Relaxed structures from a DFT study of interstitial H in amorphous In-Ga-Sn oxide (In:Ga:Sn = 4:1:1)

They can include metastable forms and reference structures, such as a clean host or a free molecule. Learned potentials proposed many of the starting structures, and made any amorphous part.

A periodic cell (Ga10HIn40O95Sn10, charge +1), relaxed in r2SCAN:
156
Lattice="12.5766 0 0 0 12.5766 0 0 0 12.5766" pbc="T T T"
O 0.913 5.553 0.033
O 3.596 4.133 0.276
Sn 1.153 0.46 0.659
O 0.958 2.732 0.722
In 10.233 5.459 0.793
O 8.758 7.23 0.804
O 10.836 10.023 0.758
O 10.444 3.372 1.12
O 7.255 4.545 1.08
Ga 4.588 7.533 1.11
O 8.338 1.574 1.247
O 5.424 1.952 1.205
Ga 0.83 7.137 1.216
O 6.307 8.311 1.205
O 3.009 0.802 1.31
O 11.748 0.751 1.273
O 11.542 6.964 1.312
In 2.225 9.878 1.253
Sn 1.918 4.356 1.53
O 5.42 11.384 1.477
In 5.313 3.965 1.81
In 10.151 8.431 1.876
Sn 7.676 12.267 1.915
O 2.323 6.265 2.061
O 1.115 11.461 2.061
O 5.145 6.117 2.207
In 7.376 6.54 2.24
O 3.867 8.922 2.21
In 11.394 11.368 2.205
Ga 5.966 9.805 2.336
O 0.917 8.597 2.393
O 7.812 10.307 2.364
In 11.914 2.559 2.467
In 8.593 3.254 2.525
In 4.547 0.478 2.679
O 3.378 3.679 2.791
O 9.243 5.253 2.758
O 9.458 12.18 2.929
O 0.317 4.431 2.952
O 8.775 7.961 3.385
O 6.548 0.385 3.467
O 10.913 9.58 3.539
O 0.893 1.634 3.567
O 6.753 3.349 3.664
In 3.599 6.414 3.745
O 10.153 2.338 3.864
O 5.736 9.695 4.136
O 3.455 11.872 4.117
In 1.312 12.13 4.12
O 11.821 12.053 4.137
In 8.854 9.966 4.247
In 0.087 8.595 4.294
O 7.006 6.407 4.367
In 9.421 6.323 4.549
In 3.697 9.759 4.516
Ga 3.474 3.391 4.61
Sn 10.135 0.396 4.683
O 11.542 6.705 4.67
O 4.255 1.744 4.811
O 4.547 4.878 4.882
Sn 0.326 5.23 4.882
O 1.823 6.561 4.902
O 1.608 10.012 4.905
Sn 6.565 4.662 5.216
O 4.175 7.782 5.188
In 6.477 1.477 5.284
O 1.859 3.838 5.385
In 0.511 2.289 5.497
In 6.197 8.04 5.584
O 8.691 4.469 5.684
O 9.351 11.452 5.727
O 11.553 3.9 5.77
O 7.809 9.265 5.842
O 8.616 1.44 5.856
Ga 9.837 2.971 5.984
O 1.463 0.448 6.133
In 3.654 0.157 6.248
O 11.304 1.306 6.165
O 0.164 8.459 6.408
O 6.189 3.185 6.529
O 9.323 7.066 6.454
O 3.422 10.642 6.723
O 5.72 0.181 6.799
O 6.452 5.794 6.989
In 2.477 6.277 6.969
O 0.415 5.675 7.076
In 11.329 7.202 7.113
Sn 1.599 9.666 7.083
O 0.086 10.939 7.382
In 8.648 12.411 7.512
Sn 12.508 0.415 7.63
O 3.498 4.54 7.563
O 2.831 8.173 7.599
In 8.576 5.508 7.695
O 6.087 8.57 7.749
O 0.624 2.48 7.842
In 8.34 8.934 7.769
O 9.861 3.133 7.969
Sn 5.518 4.345 8.12
In 11.837 4.151 8.164
O 10.439 8.834 8.192
O 3.229 0.762 8.317
In 4.443 9.723 8.312
O 10.653 12.32 8.274
Ga 11.131 10.486 8.394
In 2.741 2.789 8.505
O 10.547 5.828 8.538
O 7.617 1.1 8.839
O 8.355 10.772 8.807
In 5.451 0.682 8.901
O 8.143 7.211 9.02
O 4.939 2.718 9.091
O 7.505 4.255 9.103
Ga 8.516 2.658 9.225
O 2.076 9.943 9.393
O 0.587 0.125 9.455
O 5.035 5.594 9.629
In 6.109 7.376 9.604
O 4.64 11.396 9.615
O 4.52 8.593 10.025
O 12.523 4.503 10.114
In 2.467 11.944 10.063
O 2.08 6.716 10.158
In 9.896 7.1 10.226
O 11.399 10.557 10.181
H 5.565 3.206 10.508
O 2.615 3.519 10.456
Ga 0.469 6.098 10.847
O 11.862 7.482 10.763
Ga 11.777 12.349 10.753
Sn 2.746 8.572 10.866
In 8.689 10.851 10.934
O 11.695 1.684 11.057
O 8.551 2.613 11.121
In 0.747 2.872 11.14
In 3.54 5.356 11.063
O 5.198 0.726 11.218
O 9.29 8.824 11.319
O 6.846 9.742 11.346
O 2.143 1.036 11.43
O 5.859 3.436 11.438
O 9.555 5.376 11.409
In 7.544 4.781 11.457
O 6.796 6.753 11.485
O 9.999 12.366 11.463
In 11.939 9.379 11.729
In 5.352 11.152 11.806
O 3.307 10.337 11.999
O 0.465 11.573 11.987
In 6.902 1.623 12.145
O 3.716 7.194 12.173
Ga 7.639 8.254 12.205
In 3.83 2.033 12.252
In 10.094 1.675 12.399
O 1.25 8.554 12.365
O 7.426 12.129 12.436

A periodic cell (Ga10HIn40O95Sn10, charge +1), relaxed in HSE06:
156
Lattice="12.5766 0 0 0 12.5766 0 0 0 12.5766" pbc="T T T"
O 0.905 5.543 0.045
O 3.594 4.12 0.267
Sn 1.167 0.448 0.65
O 0.992 2.729 0.722
O 10.866 10.013 0.734
In 10.204 5.457 0.795
O 8.716 7.252 0.796
O 10.455 3.377 1.115
O 7.225 4.586 1.067
O 8.334 1.631 1.243
O 5.416 1.97 1.216
Ga 0.802 7.108 1.22
Ga 4.577 7.561 1.162
O 6.291 8.336 1.23
O 3.013 0.777 1.321
O 11.785 0.754 1.263
O 11.506 6.955 1.3
In 2.21 9.844 1.3
Sn 1.929 4.351 1.536
O 5.455 11.393 1.524
In 5.312 3.981 1.817
In 10.123 8.441 1.832
Sn 7.702 12.317 1.936
O 2.293 6.246 2.098
O 1.111 11.45 2.05
O 5.135 6.129 2.234
In 11.379 11.383 2.177
In 7.364 6.548 2.251
O 3.803 8.88 2.298
O 0.869 8.572 2.378
Ga 6.06 9.833 2.356
O 7.873 10.361 2.409
In 11.919 2.555 2.453
In 8.596 3.26 2.541
In 4.558 0.483 2.691
O 9.218 5.252 2.741
O 3.385 3.667 2.782
O 9.501 12.283 2.869
O 0.335 4.398 2.956
O 8.787 7.945 3.371
O 6.561 0.427 3.471
O 10.868 9.593 3.496
O 0.864 1.621 3.577
O 6.757 3.39 3.648
In 3.591 6.426 3.768
O 10.165 2.35 3.868
O 5.775 9.692 4.14
O 3.445 11.867 4.112
O 11.815 12.022 4.125
In 1.303 12.141 4.088
In 0.004 8.581 4.228
In 8.859 9.92 4.28
O 7.002 6.423 4.381
In 3.729 9.758 4.445
In 9.439 6.308 4.527
Ga 3.478 3.389 4.602
O 11.561 6.661 4.577
Sn 10.146 0.402 4.663
O 4.25 1.736 4.806
O 1.613 9.976 4.818
O 4.547 4.877 4.871
Sn 0.332 5.213 4.869
O 1.842 6.514 4.949
Sn 6.561 4.676 5.208
O 4.175 7.814 5.186
In 6.476 1.475 5.306
O 1.856 3.816 5.375
In 0.504 2.284 5.499
In 6.185 8.05 5.612
O 8.681 4.464 5.678
O 9.302 11.474 5.672
O 8.628 1.443 5.849
O 11.566 3.892 5.768
O 7.849 9.193 5.875
Ga 9.837 2.976 5.978
O 1.455 0.427 6.114
In 3.641 0.137 6.239
O 11.318 1.28 6.154
O 0.055 8.5 6.31
O 9.386 7.014 6.424
O 6.179 3.196 6.503
O 3.398 10.62 6.714
O 5.683 0.194 6.792
Sn 1.583 9.632 6.881
O 6.441 5.784 6.996
In 2.446 6.246 7.001
O 0.383 5.688 7.086
In 11.327 7.2 7.137
O 0.185 10.91 7.449
In 8.694 12.416 7.505
Sn 12.53 0.4 7.611
O 3.493 4.534 7.573
O 2.704 8.171 7.603
In 8.576 5.523 7.676
O 6.032 8.608 7.749
O 0.625 2.475 7.829
In 8.315 8.986 7.822
O 9.878 3.123 7.964
Sn 5.52 4.323 8.112
In 11.831 4.149 8.175
O 10.431 8.848 8.175
O 10.692 12.261 8.207
O 3.212 0.765 8.301
In 4.338 9.711 8.367
Ga 11.202 10.454 8.406
In 2.74 2.786 8.51
O 10.534 5.828 8.557
O 7.622 1.111 8.785
O 8.339 10.813 8.824
In 5.458 0.667 8.891
O 8.141 7.229 8.984
O 4.944 2.697 9.073
O 7.509 4.26 9.071
Ga 8.509 2.666 9.209
O 0.569 0.144 9.447
In 6.094 7.337 9.534
O 5.033 5.56 9.624
O 2.172 9.952 9.551
O 4.635 11.414 9.625
O 4.536 8.543 10.032
In 2.463 11.982 10.008
O 12.531 4.512 10.117
O 2.1 6.724 10.216
In 9.883 7.096 10.234
O 11.407 10.561 10.194
O 2.6 3.525 10.442
H 5.579 3.2 10.508
O 11.849 7.482 10.779
Ga 11.788 12.357 10.769
Ga 0.475 6.11 10.857
In 8.697 10.861 10.949
Sn 2.802 8.573 10.952
O 11.718 1.69 11.09
O 8.545 2.604 11.101
In 3.543 5.352 11.069
O 5.209 0.723 11.249
In 0.752 2.894 11.161
O 9.248 8.821 11.281
O 2.161 1.022 11.434
O 5.879 3.436 11.425
O 9.521 5.389 11.424
O 6.796 6.775 11.425
O 6.859 9.812 11.413
O 9.999 12.387 11.443
In 7.519 4.804 11.464
In 11.999 9.389 11.719
In 5.348 11.174 11.858
O 0.473 11.578 11.987
In 6.901 1.64 12.16
O 3.737 7.168 12.22
Ga 7.611 8.263 12.177
O 3.411 10.229 12.152
In 3.829 2.013 12.285
In 10.085 1.7 12.379
O 1.259 8.54 12.389
O 7.449 12.173 12.489

A periodic cell (Ga10In40O95Sn10), relaxed in r2SCAN:
155
Lattice="12.5766 0 0 0 12.5766 0 0 0 12.5766" pbc="T T T"
O 0.841 5.562 0.031
O 3.464 4.14 0.215
Sn 1.16 0.532 0.679
O 0.914 2.742 0.72
In 10.207 5.466 0.818
O 8.736 7.268 0.832
O 10.81 10.044 0.779
O 10.434 3.377 1.123
Ga 4.528 7.586 1.106
O 7.338 4.635 1.24
O 11.497 7.042 1.202
Ga 0.799 7.174 1.182
O 6.27 8.329 1.19
In 2.135 9.93 1.167
O 3.019 0.833 1.291
O 11.724 0.762 1.288
O 8.348 1.601 1.266
O 5.401 1.938 1.287
O 5.42 11.393 1.438
In 5.297 4.037 1.473
Sn 1.862 4.385 1.518
In 10.117 8.458 1.914
Sn 7.697 12.297 1.908
O 2.271 6.302 2.037
O 5.113 6.134 2.145
O 1.105 11.502 2.072
O 3.782 8.986 2.154
In 11.408 11.381 2.211
In 7.348 6.574 2.275
Ga 5.997 9.838 2.295
O 7.841 10.319 2.321
O 0.847 8.642 2.354
In 11.892 2.567 2.478
In 8.606 3.281 2.569
In 4.552 0.493 2.681
O 3.391 3.827 2.76
O 9.349 5.267 2.809
O 0.285 4.445 2.953
O 9.464 12.178 2.957
O 8.733 7.977 3.416
O 6.56 0.306 3.481
O 0.899 1.639 3.55
O 10.889 9.584 3.565
In 3.598 6.299 3.711
O 6.897 3.219 3.836
O 10.179 2.333 3.897
O 5.736 9.667 4.079
O 3.466 11.847 4.094
O 11.839 12.04 4.15
In 1.331 12.128 4.119
In 0.078 8.6 4.287
In 8.823 9.999 4.25
O 7.004 6.37 4.391
In 3.681 9.71 4.399
Ga 3.495 3.369 4.547
In 9.417 6.34 4.576
Sn 10.16 0.386 4.707
O 11.546 6.71 4.684
O 4.262 1.723 4.761
O 4.573 4.834 4.907
Sn 0.326 5.224 4.89
O 1.836 6.535 4.888
O 1.616 9.993 4.883
O 4.179 7.745 5.096
In 6.519 1.479 5.263
Sn 6.576 4.62 5.26
O 1.881 3.825 5.352
In 0.534 2.277 5.493
In 6.177 8.038 5.566
O 8.728 4.486 5.735
O 9.378 11.435 5.748
O 11.572 3.883 5.784
O 7.762 9.3 5.838
O 8.657 1.418 5.885
Ga 9.847 2.964 5.999
O 1.494 0.439 6.116
In 3.686 0.12 6.226
O 11.343 1.282 6.179
O 0.174 8.455 6.404
O 9.316 7.11 6.468
O 6.221 3.15 6.585
O 3.457 10.607 6.686
O 5.739 0.179 6.776
O 6.45 5.76 7.027
In 2.503 6.24 6.952
O 0.421 5.67 7.078
In 11.336 7.206 7.126
Sn 1.638 9.646 7.054
O 0.131 10.93 7.376
In 8.685 12.404 7.532
Sn 12.545 0.398 7.635
O 3.516 4.532 7.579
O 2.856 8.14 7.566
In 8.556 5.514 7.693
O 6.083 8.558 7.737
In 8.355 8.942 7.746
O 0.645 2.463 7.829
O 9.886 3.088 7.984
In 11.842 4.13 8.15
Sn 5.532 4.282 8.181
O 10.45 8.849 8.189
O 3.217 0.685 8.301
In 4.446 9.724 8.314
O 10.688 12.288 8.29
Ga 11.196 10.47 8.418
In 2.764 2.742 8.476
O 10.528 5.802 8.511
O 7.634 1.086 8.841
O 8.346 10.765 8.819
In 5.467 0.676 8.89
O 8.142 7.225 9.008
O 4.871 2.656 9.06
O 7.518 4.24 9.133
Ga 8.531 2.644 9.237
O 2.133 9.943 9.334
O 0.609 0.128 9.467
O 5.068 5.58 9.649
In 6.106 7.37 9.582
O 4.694 11.385 9.622
O 4.516 8.577 10.023
O 12.458 4.472 10.119
O 2.057 6.706 10.138
In 2.48 11.935 10.087
In 9.852 7.026 10.222
O 11.555 10.521 10.19
O 2.557 3.571 10.375
O 11.831 7.411 10.672
Ga 0.458 6.054 10.826
Sn 2.72 8.565 10.839
Ga 11.831 12.317 10.791
In 8.675 10.874 10.939
In 3.537 5.347 11.014
O 11.703 1.658 11.075
O 8.564 2.587 11.121
In 0.753 2.85 11.108
O 5.226 0.725 11.216
O 9.358 8.824 11.311
O 2.177 1.09 11.402
O 9.498 5.359 11.444
O 6.879 9.754 11.369
In 7.484 4.763 11.468
O 6.823 6.777 11.464
O 10.044 12.321 11.472
In 11.739 9.222 11.726
O 5.847 3.542 11.827
In 5.362 11.17 11.8
O 3.285 10.353 11.943
O 0.546 11.634 12.024
In 6.882 1.684 12.16
In 3.878 2.058 12.187
O 3.679 7.198 12.159
Ga 7.646 8.26 12.214
O 1.182 8.566 12.309
In 10.093 1.659 12.405
O 7.449 12.171 12.43

A periodic cell (Ga10In40O95Sn10), relaxed in HSE06:
155
Lattice="12.5766 0 0 0 12.5766 0 0 0 12.5766" pbc="T T T"
O 0.844 5.555 0.038
O 3.46 4.117 0.19
Sn 1.165 0.526 0.67
O 0.942 2.734 0.713
In 10.186 5.458 0.828
O 8.707 7.287 0.835
O 10.842 10.026 0.773
O 10.446 3.379 1.118
Ga 4.524 7.612 1.131
O 11.476 7.017 1.214
Ga 0.781 7.153 1.188
O 6.263 8.349 1.213
In 2.12 9.905 1.195
O 3.015 0.797 1.301
O 11.75 0.763 1.278
O 8.346 1.645 1.268
O 5.385 1.955 1.302
O 7.311 4.662 1.267
In 5.283 4.057 1.453
Sn 1.868 4.377 1.515
O 5.433 11.391 1.467
In 10.109 8.454 1.893
Sn 7.726 12.336 1.93
O 2.243 6.279 2.067
O 1.095 11.491 2.059
O 5.096 6.147 2.153
O 3.729 8.951 2.203
In 11.398 11.392 2.193
In 7.338 6.583 2.29
Ga 6.065 9.863 2.313
O 0.817 8.62 2.351
O 7.883 10.363 2.374
In 11.889 2.56 2.47
In 8.601 3.287 2.583
In 4.563 0.49 2.692
O 3.393 3.806 2.734
O 9.339 5.256 2.807
O 9.505 12.257 2.909
O 0.302 4.41 2.954
O 8.748 7.957 3.409
O 6.571 0.333 3.478
O 10.86 9.586 3.542
O 0.869 1.621 3.555
In 3.595 6.311 3.721
O 10.19 2.336 3.899
O 6.929 3.219 3.872
O 5.752 9.666 4.082
O 3.453 11.841 4.091
O 11.833 12.01 4.143
In 1.321 12.133 4.094
In 0.027 8.593 4.249
In 3.696 9.709 4.346
In 8.833 9.957 4.278
O 6.995 6.38 4.404
Ga 3.498 3.364 4.524
In 9.436 6.326 4.565
O 11.566 6.677 4.621
Sn 10.171 0.391 4.691
O 4.257 1.715 4.742
O 1.62 9.965 4.833
O 4.58 4.826 4.873
Sn 0.333 5.206 4.876
O 1.856 6.486 4.923
O 4.178 7.769 5.085
In 6.524 1.49 5.272
O 1.881 3.801 5.335
Sn 6.573 4.631 5.261
In 0.531 2.271 5.49
In 6.16 8.049 5.585
O 8.726 4.487 5.745
O 9.337 11.455 5.703
O 11.584 3.875 5.777
O 8.673 1.42 5.883
O 7.789 9.242 5.858
Ga 9.848 2.968 5.997
O 1.487 0.424 6.098
In 3.676 0.109 6.214
O 11.358 1.26 6.166
O 0.109 8.475 6.343
O 9.363 7.079 6.448
O 6.205 3.165 6.576
O 3.436 10.601 6.696
O 5.709 0.204 6.764
Sn 1.629 9.625 6.923
O 6.444 5.755 7.036
In 2.471 6.221 6.976
O 0.395 5.674 7.085
In 11.335 7.203 7.142
O 0.201 10.91 7.42
In 8.723 12.41 7.526
Sn 12.562 0.389 7.614
O 3.517 4.539 7.578
O 2.77 8.137 7.565
In 8.556 5.53 7.68
O 6.04 8.588 7.737
O 0.645 2.461 7.813
In 8.346 8.975 7.778
O 9.903 3.078 7.981
In 11.837 4.128 8.159
Sn 5.533 4.272 8.179
O 10.451 8.864 8.167
O 10.718 12.25 8.237
O 3.203 0.701 8.279
In 4.375 9.725 8.358
Ga 11.244 10.452 8.424
In 2.762 2.75 8.471
O 10.515 5.805 8.525
O 7.637 1.094 8.796
O 8.349 10.791 8.827
In 5.47 0.676 8.875
O 4.868 2.647 9.043
O 8.14 7.244 8.984
O 7.524 4.245 9.114
Ga 8.528 2.648 9.224
O 2.202 9.955 9.434
O 0.594 0.146 9.452
In 6.092 7.345 9.533
O 4.685 11.411 9.633
O 5.069 5.555 9.655
O 4.522 8.542 10.025
In 2.474 11.974 10.034
O 12.444 4.477 10.125
O 2.058 6.723 10.18
In 9.832 7.019 10.232
O 11.562 10.527 10.199
O 2.514 3.611 10.332
O 11.805 7.399 10.699
Ga 0.455 6.058 10.835
Ga 11.843 12.327 10.799
Sn 2.753 8.574 10.895
In 8.681 10.884 10.949
In 3.523 5.349 11.008
O 11.724 1.662 11.1
O 8.566 2.57 11.104
In 0.759 2.865 11.117
O 5.246 0.724 11.248
O 9.338 8.826 11.293
O 2.2 1.095 11.393
O 6.834 6.799 11.418
O 6.893 9.809 11.422
In 7.468 4.785 11.471
O 9.466 5.371 11.467
O 10.046 12.335 11.455
In 11.76 9.22 11.715
O 5.88 3.547 11.845
In 5.352 11.183 11.837
O 3.352 10.271 12.05
O 0.567 11.653 12.01
In 6.891 1.696 12.176
In 3.882 2.014 12.242
O 3.692 7.184 12.186
Ga 7.633 8.27 12.2
O 1.177 8.559 12.325
In 10.092 1.676 12.39
O 7.475 12.203 12.482

A periodic cell (Ga10HIn40O95Sn10, charge +1), relaxed in r2SCAN:
156
Lattice="12.5766 0 0 0 12.5766 0 0 0 12.5766" pbc="T T T"
O 0.861 5.63 0.039
O 3.479 4.186 0.208
Sn 1.195 0.625 0.711
O 0.922 2.819 0.683
In 10.226 5.588 0.867
O 8.837 7.378 0.959
O 10.842 9.949 0.956
O 10.413 3.475 1.126
Ga 4.561 7.568 1.063
O 11.729 0.985 1.2
O 8.319 1.688 1.158
O 5.416 1.981 1.235
O 7.375 4.688 1.25
Ga 0.851 7.233 1.197
O 6.296 8.334 1.176
In 2.172 9.987 1.167
O 3.011 1.031 1.326
O 5.289 11.499 1.292
In 5.326 4.071 1.427
O 11.56 7.095 1.366
Sn 1.882 4.424 1.507
Sn 7.691 12.381 1.784
In 11.41 11.636 1.859
O 3.905 9.072 2.037
O 5.137 6.144 2.132
O 2.301 6.324 2.055
Ga 5.819 9.921 2.108
O 7.733 10.407 2.145
O 1.15 11.573 2.059
In 10.222 8.492 2.23
In 7.356 6.64 2.295
O 1.013 8.661 2.41
In 11.848 2.658 2.506
In 8.615 3.335 2.522
In 4.544 0.537 2.653
O 9.499 12.29 2.722
O 3.403 3.881 2.771
O 9.361 5.345 2.859
O 0.334 4.434 2.995
O 6.576 0.304 3.413
O 0.709 1.48 3.547
O 8.664 8.133 3.531
In 3.631 6.268 3.712
O 6.934 3.172 3.812
O 10.136 2.306 3.888
O 5.819 9.943 3.941
O 11.693 11.707 3.987
O 11.171 9.164 4.057
H 11.306 10.145 4.145
O 3.42 11.87 4.074
In 1.227 11.969 4.141
In 7.966 10.07 4.254
O 7.035 6.337 4.398
In 0.482 8.264 4.411
Ga 3.529 3.372 4.542
In 3.83 9.818 4.525
Sn 10.099 0.28 4.585
In 9.391 6.417 4.62
O 4.294 1.723 4.723
O 4.612 4.83 4.923
O 1.842 6.486 4.914
O 11.571 6.577 4.865
O 4.292 7.817 4.926
Sn 0.36 5.092 4.976
O 1.702 9.922 4.985
In 6.532 1.462 5.227
Sn 6.629 4.563 5.221
O 1.896 3.691 5.361
In 0.522 2.152 5.489
O 9.077 11.387 5.527
O 8.745 4.48 5.749
O 11.587 3.731 5.789
O 8.658 1.373 5.857
Ga 9.826 2.916 5.927
In 6.079 7.675 5.918
O 7.461 9.181 5.984
O 1.472 0.315 6.101
O 11.344 1.055 6.072
In 3.676 0.139 6.188
O 9.271 7.132 6.522
O 6.224 3.157 6.584
O 0.466 8.192 6.632
O 5.741 0.183 6.733
O 3.554 10.63 6.709
O 6.441 5.779 6.972
O 0.432 5.501 7.111
In 11.344 7.173 7.101
Sn 1.73 9.642 7.146
In 2.364 6.311 7.169
O 0.103 10.821 7.357
O 3.093 8.162 7.503
In 8.652 12.35 7.458
Sn 12.511 0.296 7.631
O 3.472 4.588 7.619
In 8.573 5.49 7.713
O 0.606 2.356 7.828
In 8.361 8.879 7.782
O 9.88 3.017 7.937
O 6.088 8.46 7.952
In 11.801 4.03 8.172
Sn 5.507 4.328 8.168
O 10.47 8.782 8.228
O 10.646 12.188 8.244
O 3.206 0.704 8.271
In 2.739 2.76 8.45
In 4.521 9.727 8.358
O 10.551 5.762 8.494
Ga 11.215 10.399 8.482
In 5.47 0.724 8.834
O 7.634 1.044 8.811
O 8.333 10.737 8.79
O 4.85 2.69 9.014
O 7.497 4.23 9.072
O 8.143 7.168 9.067
Ga 8.501 2.624 9.168
O 2.147 9.939 9.275
O 0.588 0.015 9.474
O 5.082 5.637 9.647
O 4.725 11.427 9.587
In 6.123 7.434 9.804
In 2.527 11.956 10.037
O 12.505 4.471 10.099
O 2.049 6.725 10.073
O 4.517 8.679 10.149
In 9.883 7.037 10.2
O 11.527 10.515 10.258
O 2.588 3.511 10.405
O 11.836 7.409 10.719
Ga 0.466 6.057 10.829
Ga 11.802 12.326 10.832
O 11.634 1.689 10.94
Sn 2.687 8.591 10.851
In 8.658 10.914 10.907
In 3.539 5.345 10.984
O 5.162 0.806 11.14
O 8.549 2.635 11.051
In 0.729 2.83 11.091
O 9.395 8.86 11.322
O 2.126 1.047 11.413
O 6.898 9.749 11.373
In 7.556 4.784 11.49
O 9.55 5.41 11.484
O 6.902 6.795 11.6
O 10.035 12.313 11.597
In 5.353 11.217 11.713
O 5.863 3.636 11.793
In 11.646 9.193 11.802
O 3.182 10.474 11.858
In 6.835 1.744 12.075
In 3.837 2.117 12.138
O 3.642 7.188 12.15
O 0.324 11.706 12.226
In 10.077 1.774 12.342
Ga 7.742 8.319 12.307
O 1.168 8.619 12.319
O 7.383 12.235 12.311

A periodic cell (Ga10HIn40O95Sn10, charge +1), relaxed in HSE06:
156
Lattice="12.5766 0 0 0 12.5766 0 0 0 12.5766" pbc="T T T"
O 0.856 5.618 0.049
O 3.47 4.158 0.179
Sn 1.188 0.614 0.701
O 0.942 2.805 0.676
In 10.224 5.586 0.883
O 8.826 7.385 0.957
O 10.868 9.949 0.959
O 10.419 3.475 1.132
Ga 4.573 7.58 1.06
O 11.739 0.974 1.205
O 8.327 1.712 1.172
O 5.395 1.996 1.24
Ga 0.848 7.218 1.202
O 6.303 8.344 1.187
In 2.175 9.969 1.18
O 2.998 0.992 1.337
O 7.361 4.705 1.277
O 5.253 11.49 1.299
In 5.313 4.086 1.406
O 11.555 7.08 1.381
Sn 1.882 4.409 1.502
Sn 7.709 12.406 1.811
In 11.415 11.634 1.875
O 3.907 9.063 2.039
O 5.13 6.149 2.124
O 2.29 6.294 2.065
Ga 5.818 9.934 2.12
O 1.145 11.559 2.052
In 10.223 8.488 2.213
O 7.721 10.442 2.186
In 7.357 6.65 2.301
O 1.034 8.633 2.418
In 11.844 2.643 2.51
In 8.619 3.344 2.533
In 4.54 0.531 2.661
O 3.403 3.857 2.74
O 9.514 12.312 2.724
O 9.36 5.347 2.862
O 0.338 4.405 2.993
O 6.567 0.333 3.404
O 8.68 8.136 3.524
O 0.687 1.466 3.56
In 3.632 6.282 3.702
O 6.969 3.171 3.84
O 10.142 2.299 3.892
O 11.189 9.16 4.019
O 5.811 9.95 3.954
O 11.69 11.7 3.991
H 11.311 10.135 4.125
O 3.413 11.866 4.087
In 1.224 11.969 4.134
In 7.957 10.057 4.269
O 7.038 6.338 4.397
In 0.482 8.263 4.408
Ga 3.527 3.37 4.516
In 3.834 9.821 4.547
Sn 10.107 0.282 4.591
In 9.395 6.423 4.615
O 4.287 1.721 4.71
O 4.616 4.828 4.879
O 1.842 6.471 4.909
O 11.577 6.565 4.852
O 4.301 7.818 4.924
Sn 0.355 5.083 4.96
O 1.712 9.912 4.985
In 6.529 1.471 5.232
Sn 6.627 4.572 5.215
O 1.889 3.687 5.332
In 0.52 2.153 5.49
O 9.057 11.403 5.515
O 11.592 3.725 5.782
O 8.74 4.484 5.758
O 8.668 1.373 5.862
Ga 9.823 2.924 5.932
In 6.074 7.67 5.929
O 7.482 9.139 5.984
O 1.471 0.316 6.093
O 11.357 1.038 6.071
In 3.666 0.133 6.186
O 9.291 7.118 6.513
O 6.208 3.172 6.567
O 0.434 8.214 6.604
O 5.712 0.208 6.727
O 3.549 10.615 6.723
O 6.429 5.78 6.967
O 0.432 5.503 7.097
In 2.375 6.278 7.118
In 11.343 7.172 7.096
Sn 1.732 9.621 7.135
O 0.142 10.822 7.385
O 3.056 8.132 7.5
In 8.685 12.36 7.465
Sn 12.528 0.295 7.621
O 3.482 4.574 7.595
In 8.577 5.499 7.703
O 0.607 2.357 7.817
In 8.366 8.894 7.788
O 9.892 3.023 7.942
O 6.066 8.477 7.947
In 11.808 4.04 8.172
Sn 5.51 4.317 8.159
O 10.471 8.799 8.199
O 10.67 12.177 8.223
O 3.201 0.709 8.262
In 2.744 2.758 8.446
In 4.492 9.725 8.388
O 10.551 5.773 8.493
Ga 11.239 10.396 8.482
In 5.467 0.724 8.828
O 7.633 1.054 8.782
O 8.344 10.748 8.788
O 4.851 2.683 8.997
O 7.498 4.234 9.042
O 8.145 7.181 9.048
Ga 8.497 2.633 9.164
O 2.182 9.933 9.278
O 0.586 0.026 9.467
O 5.066 5.612 9.641
O 4.714 11.44 9.602
In 6.107 7.399 9.761
In 2.521 11.962 10.018
O 12.483 4.475 10.108
O 2.036 6.738 10.119
O 4.518 8.648 10.147
In 9.864 7.033 10.209
O 11.543 10.514 10.259
O 2.547 3.541 10.361
Ga 0.45 6.058 10.844
O 11.804 7.399 10.755
Ga 11.804 12.333 10.829
Sn 2.699 8.589 10.875
In 8.653 10.92 10.907
O 11.653 1.691 10.976
O 8.549 2.629 11.046
In 3.517 5.343 10.975
In 0.733 2.843 11.096
O 5.18 0.816 11.158
O 9.384 8.868 11.314
O 2.144 1.045 11.412
O 6.905 9.803 11.416
In 7.559 4.805 11.527
O 9.533 5.424 11.508
O 6.912 6.818 11.56
O 10.022 12.329 11.555
In 5.348 11.242 11.737
O 5.9 3.65 11.815
In 11.649 9.199 11.796
O 3.187 10.442 11.875
In 6.842 1.758 12.096
In 3.836 2.072 12.191
O 3.652 7.18 12.156
O 0.329 11.719 12.214
In 10.074 1.779 12.338
Ga 7.732 8.332 12.299
O 1.164 8.614 12.327
O 7.386 12.266 12.366
